Relaxed structures from a DFT study of these cases:
- an O vacancy near the interface of amorphous HfO2 on amorphous InGaZnO4
- an O vacancy with added S near the interface of amorphous HfO2 on amorphous InGaZnO4

They can include metastable forms and reference structures, such as a clean host or a free molecule. Learned potentials proposed many of the starting structures, and made any amorphous part.

A periodic cell (Ga20Hf40In20O159SZn20, charge +4), relaxed in r2SCAN:
260
Lattice="11 0 0 0 11 0 0 0 26.3517" pbc="T T T"
O 7.873 1.103 0.104
O 6.049 8.36 0.152
In 1.739 9.282 0.243
O 5.257 0.027 0.437
O 4.377 5.639 0.429
Ga 0.765 4.304 0.691
O 10.242 5.492 0.727
O 3.433 8.21 0.686
Zn 5.244 1.977 0.951
In 9.617 2.011 0.965
O 0.195 7.841 1.174
O 7.659 9.766 1.528
Zn 6.911 7.382 1.603
O 7.11 5.315 1.736
In 4.918 9.513 1.823
In 1.915 0.981 1.903
O 0.673 2.744 1.919
In 9.689 9.402 1.9
O 0.794 10.171 1.914
O 1.751 5.316 1.978
Zn 7.307 0.569 2.123
O 3.618 2.179 2.097
Ga 8.965 5.413 2.121
In 3.646 6.5 2.17
O 8.68 7.317 2.36
O 6.365 2.232 2.582
O 9.153 3.586 2.62
Ga 0.678 6.76 2.595
O 9.275 0.79 2.714
O 3.321 10.495 2.715
Zn 2.894 3.771 2.819
O 5.308 7.665 2.833
Zn 6.203 4.098 2.998
O 2.1 7.694 3.256
O 5.886 10.739 3.434
O 4.481 4.767 3.484
Ga 1.908 9.564 3.516
Zn 4.566 1.198 3.563
O 10.41 5.845 3.609
In 0.056 3.768 3.715
O 10.239 9.096 3.939
Zn 8.293 2.36 4.002
O 1.327 0.528 4.057
In 10.3 0.17 4.529
O 1.92 3.86 4.529
In 9.043 7.425 4.566
In 5.767 7.142 4.794
Ga 6.895 10.277 4.847
O 7.444 5.887 4.956
O 7.289 8.549 5.013
O 10.193 2.507 5.107
O 6.905 3.131 5.151
O 8.289 0.488 5.26
O 3.88 6.439 5.317
O 2.549 9.417 5.286
O 3.947 1.933 5.357
In 3.642 4.333 5.564
In 2.279 0.52 5.929
Ga 3.074 7.866 6.093
Zn 5.661 1.972 6.175
Ga 7.204 4.581 6.236
O 0.189 10.453 6.332
O 6.047 10.959 6.371
O 9.87 7.308 6.507
Zn 0.346 8.556 6.74
Ga 10.81 2.933 6.791
O 4.837 8.292 6.793
Ga 7.967 0.74 7.094
O 5.534 4.827 7.054
O 1.217 1.801 7.348
O 1.801 7.316 7.264
O 0.125 4.62 7.41
Ga 4.921 10.005 7.47
O 3.057 4.166 7.633
O 8.394 4.658 7.644
Ga 9.774 5.89 7.624
O 9.467 1.938 7.685
O 3.211 10.654 7.661
O 6.789 2.011 7.825
Zn 5.471 6.799 7.861
Zn 1.752 5.554 8.072
O 8.675 10.371 8.086
In 10.716 0.233 8.173
Zn 2.392 2.522 8.689
Ga 4.678 4.239 8.705
O 7.07 7.181 8.847
O 0.729 9.364 8.766
In 8.251 3.009 9.098
O 5.726 10.294 9.089
Ga 2.48 9.847 9.186
O 4.301 2.471 9.283
O 10.267 6.562 9.349
In 7.527 9.118 9.277
O 4.574 5.981 9.422
Zn 5.926 1.23 9.454
O 3.725 8.582 9.76
O 6.347 3.855 9.976
Ga 10.968 8.188 9.976
O 0.07 0.902 10.066
O 2.022 5.564 10.083
O 7.955 1.277 10.38
O 2.955 0.04 10.492
Ga 3.073 7.025 10.542
O 9.368 9.009 10.51
O 1.911 2.74 10.625
O 9.257 3.897 10.651
Ga 9.578 5.696 10.848
In 6.204 6.647 10.772
Ga 4.673 9.886 10.976
In 9.588 0.062 11.085
O 1.398 8.055 11.121
O 6.361 8.764 11.177
Ga 1.393 4.34 11.312
O 5.378 0.663 11.379
In 3.782 2.005 11.398
Zn 1.375 0.682 11.547
S 6.246 4.224 11.56
O 8.201 6.551 11.621
O 10.949 5.25 12.044
O 4.227 6.68 12.04
Zn 7.069 0.817 12.135
O 4.767 3.85 12.053
In 8.425 8.477 12.479
O 0.342 10.296 12.516
In 9.327 3.183 12.616
O 3.957 9.46 12.652
O 8.508 10.589 12.768
Ga 1.061 8.599 12.909
O 2.763 1.162 13.118
O 10.94 1.975 13.113
O 2.15 4.056 13.066
Ga 3.353 5.475 13.139
O 10.345 7.796 13.29
Zn 5.233 8.242 13.341
O 7.714 2.121 13.377
O 1.91 6.806 13.482
O 7.017 8.331 13.926
Zn 10.371 0.112 13.975
Hf 10.913 6.054 14.049
O 9.565 4.536 14.132
Zn 3.26 10.474 14.121
Hf 1.624 2.346 14.335
O 1.718 9.053 14.707
O 6.911 5.411 14.842
O 3.905 5.583 14.886
Hf 7.537 1.355 15.184
O 4.553 8.216 15.227
Zn 7.65 7.274 15.292
Hf 2.747 7.37 15.399
O 9.255 0.381 15.49
O 0.916 0.643 15.525
O 5.831 2.649 15.505
O 3.165 2.672 15.674
O 1.136 5.991 15.732
O 9.54 6.534 15.684
Hf 5.355 4.544 15.835
O 6.171 0.048 15.861
O 0.64 3.217 15.905
Hf 8.544 4.717 15.918
O 8.658 2.748 16.044
O 3.644 10.668 16.028
Hf 4.544 1.382 16.632
Hf 5.457 9.325 16.662
Hf 10.376 1.728 16.77
Hf 1.113 9.935 16.78
O 7.247 8.293 16.944
O 2.237 8.133 17.17
O 10.585 8.437 17.171
O 6.861 5.116 17.265
Hf 2.146 3.562 17.355
Hf 0.042 6.449 17.37
O 4.29 4.26 17.53
O 9.891 4.726 17.46
O 10.553 10.93 17.801
O 4.798 7.613 17.864
O 5.838 1.682 18.127
Hf 8.885 8.984 18.205
O 3.282 2.076 18.274
O 1.667 5.324 18.334
O 2.164 10.444 18.349
O 9.241 2.1 18.429
O 0.738 2.559 18.402
Hf 6.389 6.594 18.505
O 4.99 10.121 18.501
O 7.888 10.635 18.609
Hf 3.369 8.688 19.047
O 8.078 7.394 19.244
Hf 5.085 3.3 19.275
Hf 10.074 3.784 19.317
O 10.508 6.239 19.366
Hf 9.605 0.541 19.712
Hf 6.298 0.411 19.836
Hf 2.548 0.854 19.833
O 5.59 5.37 19.771
O 1.565 7.968 19.777
O 9.917 9.295 19.912
O 8.53 4.752 20.21
O 6.756 2.609 20.253
Hf 1.333 5.965 20.334
O 4.515 1.383 20.433
O 0.518 0.327 20.606
O 4.216 7.683 20.617
O 3.016 10.051 20.645
O 9.698 2.334 20.84
O 3.974 3.878 20.832
O 0.468 4.168 20.786
O 8.064 0.297 21.031
Hf 9.189 6.565 20.953
Hf 0.645 9.263 21.143
O 5.973 9.952 21.435
O 2.24 2.057 21.469
Hf 4.583 5.77 21.651
O 0.065 7.081 21.741
Hf 7.649 3.602 21.763
O 7.966 7.833 21.899
Hf 0.366 2.328 21.992
O 2.486 6.024 21.965
O 6.486 5.247 22.216
Hf 4.167 9.257 22.277
Hf 4.123 2.4 22.386
Hf 7.858 9.802 22.43
O 2.038 8.757 22.596
O 10.073 9.59 22.57
O 8.902 5.404 22.695
O 4.026 0.262 22.859
O 6.194 2.53 22.898
O 5.043 7.395 23.066
O 4.119 4.343 23.232
O 8.798 2.818 23.297
O 0.562 0.832 23.486
Hf 7.193 6.717 23.542
Hf 1.507 7.007 23.463
O 0.474 3.448 23.603
O 8.506 0.069 24.077
O 7.15 8.775 24.11
O 3.264 2.155 24.343
Hf 9.656 4.415 24.404
Hf 10.382 10.401 24.434
O 6.128 0.344 24.547
O 0.072 6.024 24.54
O 3.972 9.272 24.508
Hf 7.327 2.024 24.575
O 2.918 6.364 24.715
Hf 4.139 0.248 24.881
O 5.876 5.878 24.886
O 0.611 8.609 24.91
Hf 1.196 2.022 25.045
O 8.526 6.375 25.082
Hf 3.911 4.326 25.195
Hf 4.563 7.425 25.315
O 8.104 3.711 25.53
O 5.505 3.073 25.747
Hf 10.152 7.253 25.843
Hf 7.245 10.036 25.804
O 10.645 3.222 25.906
O 9.281 9.193 25.908
O 10.839 0.689 25.989
O 2.17 3.699 26.015
O 2.397 0.354 26.112
Zn 6.661 4.767 26.287

A periodic cell (Ga20Hf40In20O159SZn20, charge +4), relaxed in r2SCAN:
260
Lattice="11 0 0 0 11 0 0 0 26.3517" pbc="T T T"
O 7.9 1.044 0.088
O 6.04 8.371 0.138
In 1.722 9.28 0.234
O 4.383 5.654 0.426
O 5.228 0.058 0.475
Ga 0.793 4.312 0.686
O 3.424 8.226 0.684
O 10.269 5.518 0.762
In 9.597 2.038 0.94
Zn 5.235 1.995 1.01
O 0.187 7.867 1.18
O 7.636 9.736 1.548
Zn 6.934 7.463 1.615
O 7.124 5.382 1.724
In 4.844 9.543 1.818
In 1.89 0.983 1.905
O 0.709 2.771 1.941
In 9.69 9.462 1.904
O 0.78 10.195 1.901
O 1.763 5.336 1.966
Zn 7.275 0.567 2.065
Ga 8.972 5.454 2.139
In 3.624 6.53 2.145
O 3.632 2.143 2.183
O 8.695 7.364 2.409
O 6.557 2.353 2.467
O 9.176 3.615 2.604
Ga 0.665 6.758 2.584
O 9.275 0.774 2.671
Zn 2.859 3.765 2.808
O 5.287 7.709 2.815
O 3.246 10.448 2.849
Zn 6.128 4.161 2.915
O 2.071 7.708 3.268
O 5.834 10.844 3.409
O 4.434 4.81 3.473
O 10.403 5.871 3.633
Ga 1.714 9.559 3.566
Zn 4.293 1.024 3.69
In 0.028 3.782 3.724
Zn 8.143 2.436 3.877
O 10.323 9.181 3.963
O 1.26 0.583 4.087
O 1.892 3.912 4.527
In 10.225 0.288 4.565
In 9.059 7.513 4.571
In 5.751 7.248 4.765
Ga 6.848 10.375 4.821
O 7.422 6.005 4.998
O 7.287 8.657 4.971
O 6.818 3.232 5.114
O 8.204 0.623 5.223
O 10.16 2.582 5.152
O 3.865 6.506 5.342
O 3.81 1.919 5.413
O 2.191 9.389 5.402
In 3.597 4.41 5.535
In 2.083 0.576 6.023
Zn 5.573 2.062 6.093
Ga 2.989 7.901 6.102
Ga 7.15 4.656 6.212
O 5.994 0.053 6.353
O 9.879 7.44 6.512
O 0.028 10.665 6.458
O 4.768 8.426 6.695
Zn 0.346 8.743 6.734
Ga 10.727 3.029 6.839
O 5.478 4.903 7.047
Ga 7.885 0.867 7.061
O 1.779 7.448 7.385
Ga 4.856 10.097 7.443
O 1.091 1.888 7.487
O 0.029 4.726 7.469
O 2.96 4.26 7.598
Ga 9.7 6.035 7.631
O 9.352 2.057 7.7
O 8.308 4.793 7.651
Zn 5.453 6.901 7.685
O 3.15 10.732 7.687
O 6.67 2.154 7.762
Zn 1.665 5.664 8.078
O 8.579 10.497 8.068
In 10.551 0.383 8.389
Zn 2.341 2.646 8.699
Ga 4.535 4.413 8.663
O 7.06 7.3 8.678
O 0.607 9.534 8.855
In 8.113 3.131 9.051
O 5.676 10.341 9.064
In 7.528 9.207 9.246
Ga 2.397 9.956 9.225
Zn 5.755 1.284 9.338
O 4.277 2.671 9.348
O 4.478 6.202 9.255
O 10.173 6.736 9.374
O 3.677 8.764 9.846
O 2.061 5.64 10.076
Ga 10.85 8.377 10.086
O 6.242 4.428 10.207
O 7.601 1.417 10.256
O 2.478 0.283 10.439
O 10.444 1.048 10.357
In 6.166 6.713 10.526
Ga 3.04 7.147 10.535
O 1.724 2.832 10.579
O 9.165 3.935 10.592
O 9.223 9.123 10.68
Ga 9.563 5.709 10.777
Ga 4.844 9.848 11.01
O 1.349 8.103 11.123
O 6.416 8.767 11.105
O 5.189 0.706 11.324
Ga 1.432 4.446 11.302
In 8.975 0.203 11.446
In 3.501 1.918 11.356
Zn 0.955 0.726 11.547
O 8.088 6.461 11.552
S 6.008 4.016 11.755
Zn 6.623 1.782 11.928
O 4.315 6.644 11.916
O 10.912 5.226 11.976
O 4.453 3.886 12.084
In 9.686 3.192 12.484
O 4.069 9.426 12.641
O 0.213 10.208 12.572
In 8.425 8.448 12.699
Ga 1.053 8.566 12.943
O 0.161 1.931 13.136
O 8.116 1.964 13.062
O 2.053 4.122 13.112
Ga 3.41 5.462 13.091
O 2.879 1.138 13.223
Zn 7.357 5.729 13.245
O 8.128 10.454 13.162
O 10.364 7.675 13.281
Zn 5.267 8.128 13.342
O 1.994 6.808 13.432
O 6.981 7.513 13.776
O 9.429 4.639 13.916
Hf 10.997 5.968 14.077
Zn 3.378 10.429 14.119
Zn 10.708 0.053 14.158
Hf 1.808 2.364 14.385
O 6.874 4.562 14.574
O 1.739 9.011 14.711
O 4.043 5.535 14.807
Hf 7.72 1.028 14.887
O 4.616 8.182 15.19
O 5.919 2.288 15.366
Hf 2.827 7.337 15.396
O 9.415 0.227 15.52
O 1.056 0.634 15.583
O 3.397 2.757 15.666
Hf 5.264 4.196 15.738
O 1.286 5.936 15.725
O 9.74 6.283 15.685
O 8.776 2.599 15.774
O 0.763 3.189 15.929
Hf 8.542 4.593 15.851
O 6.393 10.846 15.856
O 3.751 10.594 15.995
Hf 4.731 1.197 16.649
Hf 5.59 9.176 16.67
Hf 10.421 1.704 16.778
Hf 1.153 9.853 16.814
O 6.849 5.043 17.007
O 7.287 8.196 17.049
O 2.345 8.115 17.154
O 10.652 8.307 17.189
Hf 0.05 6.286 17.315
Hf 2.248 3.483 17.406
O 9.877 4.526 17.446
O 4.368 4.191 17.559
O 10.616 10.867 17.801
O 4.84 7.536 17.88
O 5.962 1.628 18.149
O 3.375 1.965 18.24
Hf 8.906 8.862 18.171
O 1.723 5.226 18.333
Hf 6.478 6.495 18.341
O 9.269 2.021 18.4
O 0.808 2.475 18.425
O 5.048 10.107 18.447
O 2.219 10.379 18.354
O 7.956 10.539 18.633
Hf 3.437 8.641 19.037
O 8.137 7.253 19.228
Hf 5.165 3.243 19.28
Hf 10.12 3.699 19.33
O 10.547 6.115 19.331
Hf 9.661 0.444 19.685
O 5.702 5.319 19.71
Hf 6.368 0.351 19.836
Hf 2.614 0.797 19.82
O 1.628 7.906 19.765
O 9.955 9.195 19.913
O 8.589 4.665 20.234
O 6.82 2.553 20.281
Hf 1.372 5.905 20.311
O 4.577 1.347 20.435
O 0.58 0.242 20.601
O 4.259 7.634 20.626
O 3.105 10.005 20.632
O 9.774 2.233 20.818
O 4.028 3.854 20.808
O 0.519 4.104 20.798
Hf 9.22 6.506 20.923
O 8.121 0.239 21.028
Hf 0.672 9.193 21.119
O 2.292 2.011 21.448
O 6.017 9.906 21.44
Hf 4.632 5.745 21.601
O 0.097 7.02 21.713
Hf 7.668 3.574 21.78
O 2.525 5.976 21.948
O 8.006 7.779 21.89
Hf 0.42 2.271 21.976
O 6.509 5.216 22.21
Hf 4.207 9.223 22.276
Hf 4.156 2.369 22.378
Hf 7.909 9.748 22.412
O 2.073 8.706 22.584
O 10.11 9.546 22.576
O 8.919 5.371 22.703
O 4.062 0.236 22.861
O 6.215 2.494 22.921
O 5.08 7.364 23.073
O 4.149 4.311 23.221
O 8.819 2.786 23.299
Hf 1.537 6.959 23.434
O 0.611 0.796 23.491
Hf 7.219 6.687 23.534
O 0.487 3.407 23.597
O 8.523 0.045 24.055
O 7.196 8.738 24.106
O 3.284 2.131 24.341
Hf 9.684 4.387 24.388
Hf 10.404 10.39 24.421
O 0.096 6 24.546
O 3.987 9.252 24.51
O 6.14 0.306 24.577
Hf 7.352 1.979 24.577
O 2.941 6.34 24.704
Hf 4.151 0.229 24.884
O 5.899 5.843 24.889
O 0.618 8.597 24.902
Hf 1.219 2.017 25.045
O 8.547 6.343 25.092
Hf 3.95 4.312 25.184
Hf 4.583 7.401 25.303
O 8.153 3.654 25.556
O 5.524 3.065 25.78
Hf 10.17 7.242 25.836
Hf 7.267 9.996 25.796
O 10.683 3.237 25.919
O 9.295 9.19 25.922
O 10.845 0.702 25.98
O 2.21 3.68 26.03
O 2.411 0.344 26.137
Zn 6.722 4.75 26.282

A periodic cell (Ga20Hf40In20O159SZn20, charge +3, net moment 1 μB), relaxed in r2SCAN:
260
Lattice="11 0 0 0 11 0 0 0 26.3517" pbc="T T T"
O 7.918 1.048 0.062
O 6.056 8.37 0.126
In 1.724 9.274 0.265
O 4.387 5.66 0.426
O 5.212 0.061 0.465
Ga 0.798 4.308 0.714
O 3.437 8.225 0.678
O 10.261 5.516 0.756
Zn 5.225 2.01 1.035
In 9.59 2.055 0.969
O 0.196 7.871 1.173
O 7.631 9.767 1.53
Zn 6.929 7.469 1.636
O 7.132 5.396 1.745
In 4.827 9.561 1.829
In 1.879 0.988 1.945
In 9.684 9.499 1.907
O 0.764 10.216 1.891
O 0.704 2.777 1.964
O 1.767 5.343 1.974
Zn 7.27 0.592 2.06
O 3.629 2.129 2.205
Ga 8.977 5.467 2.155
In 3.638 6.521 2.183
O 6.62 2.404 2.382
O 8.718 7.402 2.37
O 9.195 3.625 2.63
Ga 0.671 6.766 2.585
O 9.278 0.767 2.671
O 5.289 7.739 2.814
Zn 2.89 3.755 2.869
O 3.215 10.425 2.877
Zn 6.162 4.173 3.015
O 2.06 7.74 3.248
O 5.819 10.886 3.373
O 4.434 4.829 3.468
O 10.393 5.888 3.623
Ga 1.646 9.569 3.609
Zn 4.226 0.979 3.746
In 0.041 3.803 3.77
Zn 8.141 2.449 3.894
O 10.344 9.221 3.951
O 1.251 0.582 4.119
In 9.046 7.562 4.545
In 10.207 0.327 4.604
O 1.911 3.955 4.551
In 5.714 7.333 4.8
Ga 6.831 10.435 4.803
O 7.383 6.066 4.873
O 7.289 8.72 4.935
O 6.744 3.303 5.016
O 8.172 0.696 5.219
O 10.176 2.59 5.184
O 3.798 6.558 5.259
O 3.746 1.89 5.421
O 2.091 9.375 5.455
In 3.585 4.479 5.62
In 2.033 0.599 6.107
Zn 5.507 2.106 6.088
Ga 7.11 4.74 6.113
Ga 2.946 7.901 6.133
O 5.921 0.079 6.282
O 9.907 7.509 6.452
O 10.971 10.733 6.498
O 4.747 8.426 6.659
Zn 0.367 8.801 6.768
Ga 10.692 3.039 6.904
O 5.45 4.952 6.972
Ga 7.841 0.94 7.08
O 0.103 4.753 7.399
O 8.396 4.839 7.421
O 1.783 7.423 7.439
Ga 4.863 10.104 7.423
Ga 9.792 6.067 7.53
O 1.052 1.905 7.593
O 9.284 2.12 7.746
O 6.588 2.184 7.7
O 3.034 4.228 7.679
Zn 5.359 6.901 7.721
O 3.148 10.696 7.711
O 8.505 10.568 8.095
Zn 1.731 5.625 8.157
In 10.463 0.42 8.473
O 7.029 7.221 8.598
Zn 2.334 2.623 8.83
Ga 4.674 4.349 8.769
O 0.609 9.591 8.833
In 7.97 3.377 8.956
O 5.758 10.287 8.989
In 7.522 9.096 9.162
O 4.399 6.21 9.274
O 10.262 6.757 9.265
Ga 2.405 9.967 9.287
Zn 5.659 1.227 9.398
O 4.219 2.607 9.424
O 6.303 4.416 9.877
O 3.65 8.756 9.941
Ga 10.833 8.418 10.035
O 2.034 5.566 10.155
O 7.276 1.892 10.311
O 2.333 0.342 10.433
O 10.143 1.039 10.441
O 9.341 3.935 10.438
In 6.212 6.472 10.495
Ga 3.051 7.072 10.568
O 9.203 9.196 10.553
O 1.674 2.773 10.727
Ga 9.652 5.711 10.658
O 1.293 8.027 11.081
O 6.396 8.601 11.101
Ga 4.859 9.728 11.116
O 5.183 0.518 11.293
O 8.203 6.575 11.301
In 8.394 0.535 11.368
Ga 1.404 4.411 11.4
Zn 0.762 0.817 11.467
In 3.551 1.786 11.479
Zn 6.406 3.095 11.628
O 10.857 5.238 12.039
O 4.313 6.462 11.956
O 4.666 3.409 12.381
In 8.355 8.47 12.387
In 9.596 3.287 12.481
O 0.38 10.187 12.54
O 4.071 9.245 12.737
O 7.9 2.122 12.922
Ga 3.822 4.939 12.938
S 7.35 5.081 12.903
Ga 1.024 8.522 12.902
O 8.006 10.484 13.074
O 0.077 1.937 13.179
O 2.093 4.11 13.172
O 10.233 7.739 13.339
O 2.823 1.076 13.384
Zn 5.263 7.876 13.351
O 1.839 6.857 13.459
O 7.109 7.622 13.797
Hf 10.996 6.019 14.034
Zn 10.652 10.979 14.021
Zn 3.307 10.335 14.113
O 9.931 4.299 14.292
Hf 1.736 2.369 14.369
O 7.019 4.676 14.438
Hf 7.611 0.97 14.672
O 4.087 5.464 14.704
O 1.779 8.982 14.783
O 4.652 8.026 15.247
O 9.303 0.101 15.348
O 5.935 2.342 15.31
Hf 2.805 7.231 15.291
Zn 8.127 7.529 15.32
O 0.951 0.462 15.583
O 3.384 2.763 15.69
Hf 5.234 4.181 15.724
O 1.233 5.863 15.731
O 9.586 6.354 15.7
O 8.654 2.427 15.8
O 6.368 10.854 15.804
Hf 8.676 4.412 15.886
O 3.82 10.524 16.017
O 0.765 2.908 16.147
Hf 4.754 1.21 16.594
Hf 10.304 1.423 16.628
Hf 5.495 9.212 16.643
Hf 1.193 9.742 16.773
O 6.89 5.087 16.852
O 7.386 8.292 16.893
O 2.408 8.012 17.141
O 10.666 8.257 17.157
O 9.954 4.526 17.434
Hf 0.097 6.275 17.354
Hf 2.246 3.393 17.485
O 4.411 4.196 17.537
O 10.501 10.713 17.772
O 4.97 7.581 17.942
O 5.989 1.621 18.103
O 3.468 1.911 18.193
Hf 8.986 8.932 18.204
Hf 6.512 6.431 18.339
O 2.194 10.366 18.334
O 9.468 2.016 18.376
O 1.705 5.181 18.366
O 5.043 10.107 18.464
O 7.955 10.561 18.646
O 1.089 2.419 18.829
Hf 3.438 8.645 19.052
O 8.156 7.259 19.156
Hf 5.182 3.2 19.273
Hf 10.223 3.692 19.35
O 10.57 6.11 19.34
Hf 9.662 0.465 19.724
O 5.753 5.274 19.683
Hf 6.35 0.333 19.831
Hf 2.544 0.865 19.764
O 1.617 7.902 19.753
O 9.957 9.185 19.944
O 8.63 4.644 20.191
O 6.84 2.53 20.253
O 4.565 1.355 20.412
Hf 1.397 5.914 20.352
O 0.549 0.238 20.612
O 4.231 7.609 20.622
O 3.036 10.01 20.634
O 9.765 2.264 20.836
O 4.03 3.858 20.788
O 0.503 4.157 20.89
Hf 9.236 6.491 20.92
O 8.122 0.246 21.036
Hf 0.717 9.202 21.134
O 6.016 9.896 21.42
O 2.297 1.988 21.493
Hf 4.637 5.731 21.622
O 0.109 7.026 21.717
Hf 7.704 3.556 21.763
O 8.011 7.764 21.862
Hf 0.43 2.28 22.006
O 2.537 5.98 21.984
O 6.529 5.205 22.186
Hf 4.197 9.235 22.276
Hf 4.16 2.357 22.378
Hf 7.927 9.735 22.409
O 2.08 8.706 22.603
O 10.121 9.543 22.577
O 8.938 5.351 22.677
O 4.081 0.233 22.857
O 6.232 2.493 22.89
O 5.086 7.354 23.06
O 4.162 4.305 23.219
O 8.826 2.787 23.311
O 0.611 0.797 23.5
Hf 7.219 6.68 23.527
Hf 1.536 6.964 23.471
O 0.498 3.405 23.623
O 8.523 0.032 24.041
O 7.202 8.731 24.086
O 3.289 2.124 24.339
Hf 9.681 4.393 24.41
Hf 10.401 10.389 24.432
O 4.002 9.249 24.497
O 6.139 0.316 24.575
Hf 7.344 1.993 24.585
O 0.097 6 24.556
O 2.948 6.336 24.709
Hf 4.149 0.227 24.896
O 5.909 5.841 24.888
O 0.625 8.593 24.91
Hf 1.219 2.008 25.07
O 8.559 6.341 25.061
Hf 3.948 4.314 25.192
Hf 4.596 7.401 25.32
O 8.135 3.675 25.553
O 5.517 3.063 25.775
Hf 10.167 7.247 25.85
Hf 7.267 10.003 25.792
O 10.678 3.237 25.935
O 9.291 9.188 25.911
O 10.834 0.703 25.98
O 2.211 3.675 26.038
O 2.407 0.343 26.138
Zn 6.699 4.748 26.324
